Relaxed structures: bilayer ThTe2

The layers stand free in vacuum.

One layer alone (2 Te and 1 Th atoms), relaxed in r2SCAN+rVV10:
3
Lattice="4.5131 0 0 -2.2566 3.9085 0 0 0 25.92" pbc="T T F"
Te 2.257 1.303 14.629
Th 0 0 16.38
Te 0 2.606 18.132
